Relaxed surfaces of Ba3Pd2 (P63/mmc)

Miller indices refer to the conventional cell with roughly a = 5.2 Å, c = 15.5 Å. A slab's termination, or an adsorbate's site, needn't be the most stable one. Unless it was free, the lattice is the bulk crystal's, which may come from another functional.

A (0001) slab with Cl added as an adsorbate (18 Ba, 1 Cl and 12 Pd atoms), relaxed in RPBE with the first 15 atoms held:
31
Lattice="0 9.1008 0 -7.8816 4.5504 0 0 0 29.5084" pbc="T T F"
Ba -5.254 3.034 6.448
Ba 0 3.034 6.448
Ba -2.627 7.584 6.448
Pd -2.627 1.517 7.965
Pd -5.254 6.067 7.965
Pd 0 6.067 7.965
Ba 0 0 9.358
Ba -2.627 4.55 9.358
Ba -5.254 9.101 9.358
Pd -2.627 1.517 10.848
Pd -5.254 6.067 10.848
Pd 0 6.067 10.848
Ba -5.254 3.034 12.15
Ba 0 3.034 12.15
Ba -2.627 7.584 12.15
Ba -5.284 6.084 14.818
Ba -7.856 10.634 14.818
Ba -2.629 10.587 14.818
Pd -7.875 7.58 16.04
Pd -2.63 7.596 16.043
Pd -5.266 12.13 16.043
Ba -2.63 4.552 17.44
Ba -0.005 0.003 17.677
Ba -5.259 9.103 17.677
Pd -5.197 3.073 18.924
Pd -0.069 3.074 18.921
Pd -2.633 7.515 18.924
Ba -2.631 1.857 20.639
Ba -4.966 5.901 20.639
Ba -0.297 5.9 20.639
Cl -2.631 4.553 22.383

A (0001) slab with Cl added as an adsorbate (18 Ba, 1 Cl and 12 Pd atoms), relaxed in RPBE with the first 15 atoms held:
31
Lattice="0 9.1008 0 -7.8816 4.5504 0 0 0 29.5084" pbc="T T F"
Ba -5.254 3.034 6.448
Ba 0 3.034 6.448
Ba -2.627 7.584 6.448
Pd -2.627 1.517 7.965
Pd -5.254 6.067 7.965
Pd 0 6.067 7.965
Ba 0 0 9.358
Ba -2.627 4.55 9.358
Ba -5.254 9.101 9.358
Pd -2.627 1.517 10.848
Pd -5.254 6.067 10.848
Pd 0 6.067 10.848
Ba -5.254 3.034 12.15
Ba 0 3.034 12.15
Ba -2.627 7.584 12.15
Ba -2.632 1.52 14.827
Ba -5.254 6.061 14.827
Ba -7.877 10.621 14.827
Pd -5.254 3.034 15.875
Pd 0 3.034 16.121
Pd -2.627 7.584 16.121
Ba -0.086 0.049 17.616
Ba -2.542 4.6 17.616
Ba -5.254 9.002 17.616
Pd -5.254 3.034 18.651
Pd 0 3.034 19.076
Pd -2.627 7.584 19.076
Ba -2.888 1.667 20.654
Ba -5.254 5.767 20.654
Ba -7.621 10.768 20.654
Cl -5.254 3.034 22.492

A (0001) slab (18 Ba and 12 Pd atoms), relaxed in RPBE with the first 15 atoms held:
30
Lattice="0 9.1008 0 -7.8816 4.5504 0 0 0 29.5084" pbc="T T F"
Ba -5.254 3.034 6.448
Ba 0 3.034 6.448
Ba -2.627 7.584 6.448
Pd -2.627 1.517 7.965
Pd -5.254 6.067 7.965
Pd 0 6.067 7.965
Ba 0 0 9.358
Ba -2.627 4.55 9.358
Ba -5.254 9.101 9.358
Pd -2.627 1.517 10.848
Pd -5.254 6.067 10.848
Pd 0 6.067 10.848
Ba -5.254 3.034 12.15
Ba 0 3.034 12.15
Ba -2.627 7.584 12.15
Ba -5.255 6.068 14.848
Ba -7.88 10.62 14.848
Ba -2.628 10.615 14.848
Pd -5.255 3.034 16.137
Pd 0 3.034 16.135
Pd -2.627 7.584 16.137
Ba 0 0.001 17.628
Ba -2.627 4.55 17.623
Ba -5.255 9.1 17.628
Pd -5.253 3.035 19.02
Pd -0.002 3.035 19.019
Pd -2.627 7.582 19.02
Ba -2.629 1.521 20.529
Ba -5.249 6.064 20.529
Ba -0.005 6.066 20.529
